Relaxed structures from a DFT study of Ru on In's site in In3AlAs4 (P-43m)

They can include metastable forms and reference structures, such as a clean host or a free molecule. Learned potentials proposed many of the starting structures, and made any amorphous part.

A periodic cell (Al6As24In17Ru, charge -1), relaxed in r2SCAN+rVV10:
48
Lattice="-5.9727 -5.9727 5.9727 -5.9727 5.9727 5.9727 -5.9727 0 -11.9455" pbc="T T T"
In -8.833 0.075 -8.956
As -7.162 1.642 -7.616
As -10.467 -1.381 -7.447
As -10.464 4.474 -7.425
In -9.038 -3.012 -5.969
Al -5.996 0.066 -6.02
In -8.838 2.94 -6.021
Al -11.896 -0.078 -5.896
As -10.711 -4.533 -4.574
As -7.467 -1.384 -4.581
As -10.47 1.44 -4.555
As -4.565 1.432 -4.517
As -13.108 -1.663 -4.327
Ru -11.643 -2.996 -2.971
In -6.031 -2.932 -2.984
In -14.811 -0.114 -2.999
In -2.994 -0.007 -2.99
In -11.942 2.976 -2.993
In -9.06 -0.065 -2.929
In -5.988 2.986 -2.938
As -10.754 -1.441 -1.386
As -4.55 -1.434 -1.415
As -13.387 1.436 -1.404
As -7.44 1.393 -1.416
As -10.534 4.539 -1.408
In -9.041 -2.949 -0.016
Al -5.978 -0.007 0.015
In -8.961 2.988 0.014
Al -11.968 0.074 0.102
As -7.418 -1.441 1.432
As -4.512 1.402 1.412
As -13.392 -1.405 1.488
As -10.508 1.476 1.504
As -7.387 4.517 1.457
In -5.934 -2.991 2.974
In -15.04 0.045 2.954
In -8.963 -0.017 3.024
In -5.942 2.915 3
As -7.389 -4.551 4.517
As -13.428 1.444 4.543
As -10.489 -1.455 4.608
As -7.382 1.363 4.604
Al -5.958 5.897 5.885
Al -11.96 0.007 5.98
In -8.974 2.948 5.979
In -8.844 -2.976 6.059
As -10.474 1.365 7.432
As -7.395 4.521 7.37

A periodic cell (Al6As24In17Ru, charge -1, atomic moments summing to 1.5 μB), relaxed in r2SCAN+rVV10:
48
Lattice="-5.9727 -5.9727 5.9727 -5.9727 5.9727 5.9727 -5.9727 0 -11.9455" pbc="T T T"
In -8.861 0.038 -8.933
As -7.22 1.508 -7.471
Al -11.924 0.017 -5.977
In -8.866 2.958 -6.001
In -9.05 -3.013 -5.941
Al -5.997 -0.013 -5.95
As -10.489 1.453 -4.56
As -10.693 -4.459 -4.46
As -13.168 -1.498 -4.461
As -7.457 -1.439 -4.535
As -4.553 1.427 -4.526
Ru -11.957 -2.99 -2.987
In -6.01 -2.991 -2.986
In -9.049 -0.052 -2.955
In -14.843 -0.042 -3.021
In -2.979 0.005 -2.985
In -11.942 2.986 -2.982
In -5.98 2.989 -2.964
As -10.733 -1.51 -1.518
As -16.426 -1.438 -1.436
As -4.552 -1.431 -1.438
As -7.425 1.399 -1.434
As -13.4 1.455 -1.409
As -10.52 4.538 -1.404
In -9.053 -2.958 -0.059
Al -17.881 -0.009 -0.014
Al -11.969 0.011 0.004
Al -5.965 0.008 0.006
In -8.95 2.978 0.006
As -7.428 -1.438 1.396
As -10.519 1.432 1.438
As -4.494 1.425 1.425
As -7.387 4.536 1.438
As -13.386 -1.402 1.464
In -5.958 -2.977 2.963
In -15.02 0.039 2.959
In -8.958 -0.006 2.985
In -5.924 2.982 2.985
As -7.378 -4.544 4.529
As -4.528 -1.397 4.513
As -13.415 1.426 4.547
As -7.394 1.434 4.529
As -10.492 -1.436 4.575
In -8.861 -2.957 6.023
Al -11.952 0.009 5.97
In -8.963 2.98 5.963
As -10.491 1.407 7.403
As -7.389 4.535 7.379

A periodic cell (Al6As24In17Ru, charge +1), relaxed in r2SCAN+rVV10:
48
Lattice="-5.9727 -5.9727 5.9727 -5.9727 5.9727 5.9727 -5.9727 0 -11.9455" pbc="T T T"
As -7.302 1.566 -7.542
As -10.543 4.575 -7.354
In -8.993 -2.961 -5.975
Al -11.915 -0.037 -5.95
Al -5.934 0.041 -6.022
In -8.949 3.008 -5.985
As -7.397 -1.4 -4.604
As -10.506 1.428 -4.559
As -4.551 1.443 -4.539
As -10.65 -4.395 -4.409
As -13.258 -1.578 -4.412
Ru -11.964 -2.987 -2.988
In -14.927 -0.041 -2.962
In -8.982 -0.042 -3.025
In -2.995 -0.015 -2.996
In -11.955 2.987 -2.995
In -5.997 2.977 -2.973
As -10.66 -1.578 -1.577
As -4.557 -1.451 -1.456
As -13.407 1.435 -1.427
As -7.441 1.388 -1.447
As -10.516 4.529 -1.434
In -8.979 -3.022 -0.044
Al -12.001 -0.036 -0.041
Al -5.988 -0.02 -0.021
Al -0.061 0.044 0.035
In -8.956 2.966 0
As -13.404 -1.41 1.448
As -7.432 -1.45 1.39
As -10.52 1.373 1.381
As -4.578 1.424 1.428
As -7.404 4.521 1.438
In -5.967 -3 2.945
In -11.946 2.973 2.923
In -14.973 0.033 3.007
In -8.968 -0.028 2.976
In -2.968 0.026 2.951
In -5.985 2.974 3.027
As -7.413 -4.529 4.519
As -4.541 -1.414 4.511
As -13.353 1.425 4.524
As -10.507 -1.448 4.558
As -7.411 1.373 4.568
In -8.977 2.964 5.948
In -8.957 -3.019 5.991
Al -11.949 -0.021 5.975
As -10.492 1.387 7.397
As -7.424 4.527 7.39

A periodic cell (Al6As24In17Ru, charge +3), relaxed in r2SCAN+rVV10:
48
Lattice="-5.9727 -5.9727 5.9727 -5.9727 5.9727 5.9727 -5.9727 0 -11.9455" pbc="T T T"
As -7.416 -1.424 -10.495
As -7.247 1.586 -7.54
As -10.516 -1.422 -7.395
As -10.585 4.59 -7.33
In -8.928 -2.945 -5.969
Al -5.883 0.054 -6.019
In -8.988 3.031 -5.972
Al -11.907 -0.021 -5.945
As -7.336 -1.39 -4.607
As -4.537 1.489 -4.552
As -10.5 1.41 -4.539
As -10.688 -4.369 -4.394
As -13.23 -1.566 -4.39
Ru -11.958 -2.967 -2.978
In -8.918 -0.03 -3.038
In -2.986 0.019 -2.988
In -11.943 2.987 -2.991
In -5.986 2.981 -2.959
In -14.973 -0.026 -2.93
As -10.664 -1.567 -1.581
As -10.5 4.549 -1.454
As -4.541 -1.413 -1.437
As -13.385 1.42 -1.43
As -7.421 1.399 -1.429
In -8.916 -3.01 -0.025
Al -11.98 -0.02 -0.026
Al -5.973 -0.001 -0.002
Al -0.093 0.065 0.047
In -8.94 2.984 0.003
As -13.374 -1.418 1.43
As -7.403 -1.423 1.411
As -10.503 1.385 1.378
As -7.402 4.553 1.441
As -4.595 1.45 1.468
In -11.892 2.995 2.934
In -5.955 -2.988 2.961
In -14.914 0.028 3.013
In -8.959 -0.011 2.987
In -3.006 0.019 2.956
In -6.019 2.996 3.041
As -7.412 -4.481 4.55
As -13.322 1.454 4.507
As -10.517 -1.419 4.563
As -7.408 1.385 4.597
In -9.008 -3.01 5.994
Al -11.952 -0.003 5.977
In -8.983 2.982 5.967
As -10.499 1.4 7.401

A periodic cell (Al6As24In17Ru, charge -3), relaxed in r2SCAN+rVV10:
48
Lattice="-5.9727 -5.9727 5.9727 -5.9727 5.9727 5.9727 -5.9727 0 -11.9455" pbc="T T T"
In -8.827 0.077 -8.88
As -7.127 1.637 -7.615
In -8.829 2.88 -6.058
Al -6.117 0.041 -6.005
In -9.119 -3.031 -5.925
Al -11.939 -0.049 -5.917
As -10.493 1.449 -4.573
As -10.726 -4.548 -4.541
As -7.53 -1.418 -4.532
As -4.602 1.407 -4.549
As -13.026 -1.646 -4.338
In -14.765 -0.102 -3.058
Ru -11.641 -3.001 -2.966
In -6.069 -2.943 -2.973
In -3.002 0.005 -3.01
In -11.952 2.96 -2.989
In -9.078 -0.017 -2.907
As -16.403 -1.478 -1.473
As -10.735 -1.407 -1.442
As -4.568 -1.423 -1.428
As -7.399 1.448 -1.435
As -13.418 1.459 -1.393
As -10.571 4.557 -1.396
In -9.109 -2.954 -0.072
Al -5.979 0.028 0.017
In -8.976 2.994 -0.011
Al -11.977 0.06 0.061
As -7.443 -1.442 1.392
As -4.479 1.405 1.418
As -7.389 4.524 1.429
As -13.407 -1.417 1.454
As -10.532 1.488 1.491
In -15.057 0.023 2.937
In -5.964 -2.984 2.963
In -11.926 -2.943 3.004
In -8.949 0.021 2.993
In -5.912 2.953 2.969
As -7.404 -4.559 4.517
As -4.543 -1.388 4.502
As -13.451 1.423 4.543
As -10.473 -1.412 4.586
As -7.377 1.423 4.557
Al -5.942 5.891 5.893
Al -11.963 0.017 5.959
In -8.976 2.972 5.97
In -8.814 -2.916 6.074
As -10.492 1.381 7.411
As -7.406 4.532 7.381

A periodic cell (Al6As24In17Ru, charge -3, atomic moments summing to 1.4 μB), relaxed in r2SCAN+rVV10:
48
Lattice="-5.9727 -5.9727 5.9727 -5.9727 5.9727 5.9727 -5.9727 0 -11.9455" pbc="T T T"
In -8.849 0.07 -8.874
As -7.137 1.62 -7.612
In -8.843 2.878 -6.059
Al -6.072 0.041 -6.013
In -9.07 -3.041 -5.936
Al -11.976 -0.06 -5.904
As -10.507 1.436 -4.568
As -10.688 -4.537 -4.534
As -7.492 -1.412 -4.547
As -4.574 1.409 -4.545
As -13.102 -1.636 -4.343
In -14.811 -0.096 -3.073
Ru -11.664 -2.985 -2.983
In -6.048 -2.942 -2.971
In -2.991 0.009 -2.997
In -11.954 2.968 -2.997
In -9.073 -0.042 -2.921
As -16.418 -1.477 -1.466
As -10.709 -1.436 -1.428
As -4.561 -1.418 -1.422
As -13.407 1.442 -1.419
As -7.413 1.429 -1.438
As -10.549 4.55 -1.413
In -9.074 -2.927 -0.042
Al -5.981 0.023 0.021
Al -11.962 0.052 0.044
In -8.971 2.994 -0.009
As -13.399 -1.422 1.433
As -7.424 -1.432 1.424
As -4.484 1.406 1.411
As -7.391 4.533 1.431
As -10.531 1.485 1.482
In -15.033 0.024 2.918
In -11.947 -2.963 2.987
In -5.96 -2.975 2.993
In -8.965 0.014 2.998
In -5.917 2.952 2.969
As -7.401 -4.554 4.54
As -4.537 -1.394 4.535
As -13.455 1.441 4.536
As -10.505 -1.425 4.573
As -7.387 1.421 4.552
Al -5.932 5.908 5.911
Al -11.97 0.03 5.954
In -8.973 2.972 5.974
In -8.845 -2.908 6.064
As -10.515 1.407 7.414
As -7.41 4.541 7.384

A periodic cell (Al6As24In17Ru, charge -2, atomic moments summing to 0.7 μB), relaxed in r2SCAN+rVV10:
48
Lattice="-5.9727 -5.9727 5.9727 -5.9727 5.9727 5.9727 -5.9727 0 -11.9455" pbc="T T T"
In -8.816 0.064 -8.899
As -7.121 1.607 -7.594
In -9.065 -3.031 -5.95
Al -6.058 0.031 -5.992
In -8.804 2.898 -6.031
Al -11.92 -0.045 -5.92
As -10.707 -4.548 -4.562
As -10.471 1.445 -4.564
As -7.489 -1.424 -4.537
As -4.578 1.416 -4.524
As -13.046 -1.621 -4.355
Ru -11.634 -2.992 -2.982
In -6.043 -2.955 -2.961
In -14.773 -0.112 -3.03
In -2.994 0 -2.992
In -11.934 2.971 -2.993
In -9.064 -0.044 -2.915
As -16.394 -1.497 -1.458
As -10.737 -1.419 -1.412
As -4.552 -1.434 -1.417
As -13.384 1.446 -1.402
As -7.409 1.411 -1.415
As -10.543 4.538 -1.391
In -9.07 -2.942 -0.03
Al -5.961 0.006 0.026
In -8.955 2.987 0.01
Al -11.956 0.07 0.086
As -7.416 -1.445 1.424
As -4.471 1.401 1.422
As -13.38 -1.411 1.48
As -10.507 1.478 1.507
As -7.382 4.525 1.451
In -15.046 0.022 2.947
In -11.934 -2.971 3.033
In -5.935 -2.996 2.978
In -8.947 -0.006 3.017
In -5.909 2.94 2.98
As -7.381 -4.564 4.524
As -4.516 -1.392 4.509
As -10.469 -1.442 4.61
As -13.443 1.427 4.554
As -7.372 1.407 4.567
Al -5.931 5.882 5.891
Al -11.954 0.011 5.976
In -8.966 2.957 5.978
In -8.802 -2.949 6.078
As -10.473 1.371 7.425
As -7.393 4.523 7.377

A periodic cell (Al6As24In17Ru, charge -2, atomic moments summing to 2.2 μB), relaxed in r2SCAN+rVV10:
48
Lattice="-5.9727 -5.9727 5.9727 -5.9727 5.9727 5.9727 -5.9727 0 -11.9455" pbc="T T T"
In -8.894 0.023 -8.887
As -7.254 1.519 -7.5
As -10.499 -1.428 -7.379
Al -6.004 0.008 -5.985
In -8.889 2.919 -6.011
In -9.005 -3.053 -5.921
Al -11.953 -0.032 -5.925
As -7.426 -1.434 -4.541
As -10.493 1.423 -4.54
As -4.531 1.416 -4.543
As -13.365 4.541 -4.534
As -10.641 -4.452 -4.426
As -13.227 -1.54 -4.431
Ru -11.934 -2.99 -2.978
In -5.997 -2.991 -2.981
In -14.859 -0.056 -3.022
In -2.976 -0.001 -2.976
In -11.934 2.97 -2.977
In -9.009 -0.055 -2.935
As -10.642 -1.54 -1.525
As -16.443 -1.432 -1.411
As -4.543 -1.437 -1.419
As -13.372 1.421 -1.415
As -7.393 1.416 -1.43
As -10.506 4.543 -1.418
In -9.006 -2.946 -0.042
Al -17.868 0.008 0.034
Al -11.914 -0.034 -0.028
Al -5.96 0.009 0.026
In -8.951 2.977 0.001
As -13.369 -1.431 1.425
As -7.399 -1.44 1.435
As -10.513 1.425 1.441
As -4.498 1.419 1.444
As -7.384 4.532 1.441
In -14.975 0.022 2.931
In -11.938 -2.987 2.982
In -5.957 -2.986 3.012
In -8.949 0 2.998
In -5.926 2.983 3.003
As -13.398 1.417 4.549
As -7.392 -4.557 4.562
As -10.501 -1.438 4.562
As -7.382 1.426 4.553
In -8.89 -2.946 6.031
Al -11.942 0.009 5.972
In -8.95 2.978 5.988
As -10.504 1.417 7.421

A periodic cell (Al6As24In17Ru, atomic moments summing to 0.7 μB), relaxed in r2SCAN+rVV10:
48
Lattice="-5.9727 -5.9727 5.9727 -5.9727 5.9727 5.9727 -5.9727 0 -11.9455" pbc="T T T"
In -8.862 0.064 -8.969
As -7.238 1.611 -7.53
As -10.459 -1.395 -7.438
As -10.484 4.526 -7.382
In -8.973 -2.991 -5.986
Al -5.948 0.056 -5.994
In -8.898 2.978 -5.97
Al -11.884 -0.061 -5.923
As -7.412 -1.4 -4.579
As -13.353 4.536 -4.555
As -10.639 -4.45 -4.509
As -10.479 1.425 -4.536
As -4.537 1.438 -4.507
As -13.182 -1.621 -4.388
Ru -11.822 -3.004 -2.974
In -5.98 -2.97 -3.001
In -14.847 -0.086 -2.978
In -9.008 -0.069 -2.964
In -2.974 -0.016 -2.982
In -11.928 2.987 -2.982
In -5.982 2.982 -2.943
As -10.684 -1.525 -1.459
As -4.533 -1.444 -1.421
As -13.364 1.423 -1.417
As -7.429 1.386 -1.422
As -10.509 4.546 -1.41
In -8.987 -2.988 -0.006
Al -11.963 0.003 0.04
Al -5.965 -0.012 0.008
In -8.947 2.978 0.014
As -7.403 -1.441 1.427
As -10.5 1.422 1.449
As -4.528 1.418 1.429
As -13.387 -1.407 1.484
As -7.378 4.517 1.454
In -5.927 -2.991 2.97
In -8.947 -0.017 3.01
In -14.992 0.053 2.988
In -5.946 2.949 3.023
As -7.38 -4.539 4.521
As -13.375 1.437 4.548
As -10.487 -1.447 4.589
As -7.376 1.371 4.597
In -8.893 -3.002 6.015
Al -11.937 -0.002 5.99
In -8.949 2.961 5.981
As -10.459 1.377 7.426
Al -11.939 -0.002 11.924

A periodic cell (Al6As24In17Ru, charge +2, atomic moments summing to 0.8 μB), relaxed in r2SCAN+rVV10:
48
Lattice="-5.9727 -5.9727 5.9727 -5.9727 5.9727 5.9727 -5.9727 0 -11.9455" pbc="T T T"
As -7.282 1.565 -7.547
As -10.567 4.574 -7.347
In -8.968 -2.958 -5.981
Al -11.912 -0.035 -5.956
Al -5.914 0.038 -6.023
In -8.971 3.014 -5.98
As -7.374 -1.405 -4.61
As -10.507 1.412 -4.554
As -4.551 1.457 -4.547
As -10.673 -4.392 -4.404
As -13.248 -1.579 -4.409
Ru -11.966 -2.984 -2.987
In -8.954 -0.042 -3.038
In -2.997 -0.006 -2.998
In -11.952 2.983 -2.998
In -5.996 2.974 -2.967
In -14.955 -0.039 -2.949
As -10.669 -1.578 -1.58
As -4.554 -1.441 -1.454
As -13.402 1.422 -1.434
As -7.438 1.386 -1.442
As -10.512 4.529 -1.445
In -8.954 -3.029 -0.036
Al -12 -0.032 -0.034
Al -5.985 -0.019 -0.02
Al -0.083 0.044 0.035
In -8.951 2.967 0
As -13.396 -1.42 1.438
As -7.425 -1.443 1.393
As -10.516 1.372 1.376
As -4.591 1.429 1.441
As -7.408 4.529 1.436
In -5.967 -3.001 2.943
In -2.99 0.014 2.943
In -11.925 2.975 2.924
In -14.952 0.023 3.012
In -8.967 -0.027 2.976
In -6.005 2.977 3.029
As -7.415 -4.515 4.525
As -4.546 -1.427 4.522
As -13.342 1.43 4.512
As -10.514 -1.44 4.557
As -7.413 1.372 4.576
In -8.984 2.966 5.949
In -8.985 -3.028 5.984
Al -11.955 -0.021 5.973
As -10.497 1.386 7.393
As -7.425 4.527 7.399

A periodic cell (Al12As48In35Ru, charge +2, atomic moments summing to 0.6 μB), relaxed in r2SCAN+rVV10:
96
Lattice="5.9727 11.9455 5.9727 5.9727 5.9727 -11.9455 -5.9727 11.9455 -5.9727" pbc="T T T"
As 1.302 19.495 -16.362
In 0 14.934 -14.926
In 2.962 17.959 -14.91
As 1.438 16.483 -13.376
As 4.517 25.293 -13.364
As 4.564 13.331 -13.338
Al 0.029 17.954 -11.981
In 2.969 20.899 -11.968
Al 5.935 6.006 -11.903
In 3 8.943 -11.922
Al 0.001 11.939 -11.935
Al 6.012 11.906 -11.903
In 2.993 14.921 -11.941
Al 5.967 17.919 -11.937
Al 5.971 23.884 -11.942
As 1.446 13.348 -10.504
As 7.399 13.386 -10.511
As -1.426 16.524 -10.549
As 4.535 16.49 -10.517
As 1.422 19.363 -10.515
As 4.519 22.467 -10.526
As 7.393 25.319 -10.513
As 4.681 10.362 -10.361
In 3.001 6.014 -8.983
Ru 5.975 8.945 -8.952
In -0.006 14.949 -8.96
In 5.968 14.944 -8.957
In 2.987 17.931 -8.964
In 8.943 17.931 -8.958
In 5.971 20.913 -8.955
In 2.977 23.906 -8.959
In 2.999 11.926 -8.927
As 4.663 7.549 -7.527
As 7.264 10.38 -7.549
As 1.403 10.522 -7.399
As -1.462 13.386 -7.388
As 4.541 13.382 -7.404
As 1.426 16.503 -7.406
As 7.401 16.495 -7.404
As 4.539 19.35 -7.4
As 1.432 22.47 -7.4
As 7.424 22.468 -7.386
As 4.552 25.314 -7.399
In 2.991 2.992 -5.978
In -2.996 8.965 -5.969
In 2.993 8.992 -5.995
Al 5.931 11.906 -6.008
Al -0.017 11.958 -5.965
In 2.978 14.94 -5.977
In 8.948 14.931 -5.975
In -3.005 14.965 -5.951
Al 0.004 17.931 -5.964
Al 5.968 17.916 -5.981
In 2.984 20.914 -5.969
As 1.44 7.411 -4.564
As 7.389 13.337 -4.589
As -1.462 10.536 -4.529
As 4.535 10.516 -4.532
As 1.421 13.382 -4.55
As -1.423 16.496 -4.539
As 4.536 16.496 -4.546
As 10.505 16.485 -4.534
As 1.424 19.364 -4.526
As 7.383 19.352 -4.549
As 4.53 22.471 -4.532
In -2.982 5.984 -2.985
In 2.991 5.993 -2.987
In -0.003 8.965 -2.975
In 5.969 8.969 -2.972
In 2.979 11.969 -2.985
In 0.005 14.938 -2.984
In 5.984 14.934 -3.014
In 2.988 17.93 -2.985
In -0.02 20.914 -2.962
In 5.959 20.907 -2.988
In 2.965 23.899 -2.983
As 1.432 4.544 -1.444
As 4.548 7.406 -1.421
As 1.431 10.527 -1.427
As -1.423 13.38 -1.425
As 4.561 13.385 -1.433
As 1.43 16.495 -1.43
As 7.429 16.51 -1.448
As 4.539 19.354 -1.419
As 1.41 22.495 -1.387
In 2.986 8.968 0.003
Al 5.972 11.948 0.004
In 2.988 14.94 -0.005
Al 5.976 17.919 -0.009
As 4.541 10.527 1.439
As 1.424 13.382 1.422
As 7.4 13.386 1.42
As 4.546 16.497 1.422
In 2.967 5.957 2.965
In 5.967 14.938 2.979
As 4.546 13.38 4.54

A periodic cell (Al12As48In35Ru, charge -1, atomic moments summing to 1.5 μB), relaxed in r2SCAN+rVV10:
96
Lattice="5.9727 11.9455 5.9727 5.9727 5.9727 -11.9455 -5.9727 11.9455 -5.9727" pbc="T T T"
As 1.23 19.429 -16.412
In 2.898 17.972 -14.97
As 1.427 16.481 -13.371
As 4.492 19.359 -13.385
As 4.504 25.29 -13.387
In 2.984 14.927 -11.95
Al 5.935 17.937 -11.959
In 2.894 20.942 -12.002
In 3.076 8.999 -11.89
Al 0.016 11.942 -11.942
In -2.981 14.937 -11.946
Al 0.009 17.919 -11.943
Al 5.953 23.889 -11.949
As 1.451 13.353 -10.502
As 7.39 13.389 -10.517
As -1.418 16.485 -10.514
As 4.531 16.499 -10.515
As 1.428 19.348 -10.504
As 7.381 19.355 -10.529
As 4.516 22.45 -10.539
As 4.741 10.446 -10.435
In 0.034 8.965 -8.958
Ru 5.972 8.959 -8.962
In -2.983 11.94 -8.956
In 3.069 11.898 -8.992
In 5.965 14.943 -8.955
In 8.948 17.933 -8.967
In 5.971 20.921 -8.956
In 2.991 23.896 -8.96
In 5.975 26.877 -8.965
In 3.084 6.034 -8.933
In 8.859 11.892 -8.928
In -0.004 14.911 -8.946
In 2.982 17.926 -8.943
As 4.746 7.489 -7.482
As 7.194 10.439 -7.48
As 1.466 10.524 -7.404
As -1.457 13.378 -7.373
As 4.537 13.389 -7.395
As 1.409 16.495 -7.391
As 7.403 16.499 -7.398
As 4.552 19.354 -7.389
As 1.429 22.465 -7.401
As 7.432 22.454 -7.38
As 4.553 25.317 -7.395
Al 0.017 5.98 -5.976
In 3.069 8.934 -6.034
In -2.979 8.963 -5.98
Al 0.007 11.941 -5.984
Al 5.962 11.953 -5.967
In 2.981 14.945 -5.968
In 8.956 14.927 -5.97
Al -0.037 17.909 -5.962
Al 5.999 17.939 -5.956
In 2.982 20.907 -5.963
In -3.078 14.9 -5.926
As 1.453 7.425 -4.572
As 10.519 16.481 -4.557
As 4.534 10.528 -4.536
As -1.454 10.553 -4.546
As 1.412 13.388 -4.544
As 7.396 13.379 -4.537
As -1.486 16.487 -4.541
As 4.552 16.507 -4.543
As 1.41 19.34 -4.548
As 7.449 19.359 -4.537
As 4.555 22.461 -4.541
In 0.001 2.989 -2.991
In -2.989 5.979 -2.991
In 2.982 5.973 -2.998
In -0.002 8.979 -3.014
In 5.963 8.963 -2.988
In 2.976 11.959 -2.988
In -0.04 14.939 -2.99
In 5.991 14.96 -2.978
In 2.983 17.926 -2.983
In -0.027 20.888 -2.985
As 1.424 4.554 -1.441
As -1.425 7.412 -1.446
As 4.529 7.407 -1.428
As 1.409 10.537 -1.43
As 4.548 13.389 -1.431
As 1.414 16.492 -1.435
As 7.442 16.527 -1.438
As 4.557 19.351 -1.435
As 1.419 22.451 -1.437
Al -0.001 5.982 -0.007
In 2.969 8.97 -0.003
Al 5.971 11.95 -0.002
In 2.98 14.941 -0.004
As 4.536 10.523 1.423
As 7.406 13.372 1.424
As 4.548 16.498 1.419
As 1.425 19.345 1.412
As 4.541 13.376 4.533
Al 5.969 11.945 5.966

A periodic cell (Al12As48In35Ru, charge +1), relaxed in r2SCAN+rVV10:
96
Lattice="5.9727 11.9455 5.9727 5.9727 5.9727 -11.9455 -5.9727 11.9455 -5.9727" pbc="T T T"
As 1.294 19.494 -16.343
In 2.96 17.953 -14.907
As 1.428 16.478 -13.377
As 4.516 25.299 -13.367
As 4.556 13.34 -13.343
Al 0.033 17.959 -11.984
In 2.968 20.89 -11.965
Al 5.93 6.013 -11.905
In 3.001 8.943 -11.92
Al -0.003 11.942 -11.938
In 2.998 14.929 -11.938
Al 5.975 17.924 -11.939
Al 5.967 23.884 -11.944
As -1.416 16.521 -10.558
As 1.441 13.36 -10.51
As 7.402 13.39 -10.51
As 4.544 16.501 -10.515
As 1.424 19.357 -10.509
As 4.524 22.463 -10.528
As 7.395 25.315 -10.514
As 4.661 10.38 -10.374
In 3.002 6.01 -8.982
Ru 5.968 8.973 -8.959
In 8.936 11.926 -8.976
In -0.004 14.948 -8.958
In 5.972 14.948 -8.956
In 2.989 17.927 -8.956
In 8.949 17.926 -8.962
In 5.972 20.908 -8.956
In 2.978 23.892 -8.96
In 5.966 26.871 -8.96
In 3 11.929 -8.932
As 4.668 7.551 -7.548
As 7.276 10.375 -7.54
As 1.403 10.527 -7.396
As -1.464 13.389 -7.384
As 4.54 13.39 -7.402
As 1.421 16.507 -7.398
As 7.399 16.502 -7.399
As 4.539 19.361 -7.396
As 1.426 22.47 -7.396
As 7.42 22.467 -7.381
As 4.543 25.315 -7.401
In 2.989 2.991 -5.98
In 3.001 8.989 -6.001
Al 5.934 11.911 -6.011
Al -0.02 11.96 -5.959
In 2.975 14.944 -5.969
In 8.942 14.929 -5.978
Al 0 17.938 -5.963
Al 5.965 17.923 -5.978
In 2.978 20.914 -5.966
In -3.012 14.962 -5.941
As 1.444 7.41 -4.569
As 7.392 13.334 -4.584
As -1.461 10.533 -4.529
As 4.539 10.519 -4.538
As 1.423 13.38 -4.544
As -1.421 16.496 -4.539
As 4.542 16.498 -4.548
As 10.506 16.483 -4.54
As 1.421 19.367 -4.524
As 7.383 19.358 -4.542
As 4.531 22.474 -4.537
In -2.981 5.975 -2.987
In 3 5.986 -2.995
In 0.002 8.961 -2.976
In 5.972 8.969 -2.977
In 2.984 11.963 -2.983
In 0.008 14.941 -2.98
In 5.983 14.93 -3.017
In 2.983 17.925 -2.985
In -0.021 20.917 -2.961
In 5.954 20.912 -2.985
In 2.965 23.895 -2.98
As 1.431 4.549 -1.44
As 4.542 7.41 -1.423
As 1.429 10.524 -1.424
As -1.421 13.382 -1.428
As 4.556 13.389 -1.435
As 1.431 16.498 -1.425
As 7.424 16.506 -1.448
As 4.535 19.355 -1.425
As 1.405 22.498 -1.384
Al 0.038 5.942 0.039
In 2.995 8.973 0.004
Al 5.974 11.954 -0.002
In 2.992 14.941 -0.006
Al 5.976 17.922 -0.015
In 2.973 20.908 0.003
As 4.548 10.532 1.437
As 1.43 13.388 1.426
As 7.4 13.385 1.424
As 4.55 16.501 1.419
In 5.969 14.939 2.976
As 4.54 13.386 4.537

A periodic cell (Al12As48In35Ru, atomic moments summing to 0.7 μB), relaxed in r2SCAN+rVV10:
96
Lattice="5.9727 11.9455 5.9727 5.9727 5.9727 -11.9455 -5.9727 11.9455 -5.9727" pbc="T T T"
As 1.255 19.413 -16.442
In 2.926 17.962 -14.957
As 1.432 16.483 -13.384
As 4.509 19.359 -13.386
As 4.512 25.294 -13.376
As 4.563 13.335 -13.346
In -2.975 14.943 -11.959
In 2.992 14.923 -11.951
Al 5.945 17.929 -11.956
Al 0.026 17.976 -12.006
In 2.94 20.927 -11.974
In 3.043 8.953 -11.91
Al 0.018 11.937 -11.945
Al 5.998 11.888 -11.902
Al 5.966 23.889 -11.947
As -1.404 16.525 -10.566
As 1.462 13.343 -10.508
As 7.396 13.373 -10.511
As 4.536 16.493 -10.52
As 1.426 19.358 -10.513
As 4.529 22.463 -10.527
As 4.7 10.346 -10.359
In 3.051 6.038 -8.977
In 0.009 8.962 -8.966
Ru 6.085 8.964 -8.971
In 3.046 11.893 -8.954
In 0.004 14.932 -8.979
In 5.963 14.933 -8.959
In 2.979 17.92 -8.958
In 5.976 20.912 -8.955
In 2.992 23.899 -8.953
In 5.971 26.881 -8.972
In 8.899 11.902 -8.941
As 4.709 7.579 -7.576
As 7.231 10.45 -7.456
As 1.427 10.523 -7.401
As -1.452 13.382 -7.399
As 4.542 13.38 -7.392
As 1.411 16.493 -7.402
As 7.397 16.493 -7.408
As 4.541 19.352 -7.403
As 1.428 22.467 -7.402
As 7.438 22.455 -7.384
As 4.562 25.32 -7.399
Al 0.017 5.984 -5.988
In 3.041 8.97 -6.027
Al -0.009 11.949 -5.975
In -3.039 14.917 -5.95
In 2.974 14.935 -5.975
In 8.949 14.931 -5.977
Al -0.024 17.912 -5.968
Al 5.973 17.921 -5.978
In 2.98 20.906 -5.972
Al 5.959 11.959 -5.95
As 1.455 7.424 -4.577
As 4.541 16.495 -4.551
As 10.517 16.487 -4.562
As 1.417 19.341 -4.551
As 7.405 19.35 -4.555
As 4.548 22.463 -4.55
As -1.454 10.533 -4.539
As 4.535 10.527 -4.533
As 1.416 13.379 -4.544
As 7.404 13.38 -4.534
As -1.463 16.483 -4.542
In -2.976 5.975 -2.992
In 2.994 5.977 -3.009
In -0.001 8.956 -2.988
In 5.965 8.965 -2.983
In 2.977 11.959 -2.98
In -0.018 14.937 -2.987
In 5.993 14.964 -2.985
In 2.983 17.923 -2.991
In -0.027 20.886 -2.994
In 2.981 23.888 -2.999
As 1.433 4.543 -1.45
As 4.534 7.401 -1.431
As 1.414 10.524 -1.425
As 4.553 13.394 -1.437
As 1.422 16.494 -1.435
As 7.449 16.535 -1.446
As 4.548 19.352 -1.437
As 1.421 22.449 -1.447
In 2.977 8.959 -0.003
Al 5.972 11.951 -0.008
In 2.986 14.942 -0.008
In 2.985 20.905 -0.01
As 4.54 10.521 1.418
As 1.412 13.385 1.41
As 7.407 13.382 1.412
As 4.556 16.501 1.41
As 1.43 19.345 1.423
In 2.966 11.948 2.963
In 5.97 14.931 2.97
As 4.537 13.366 4.515
Al 5.955 11.931 5.939
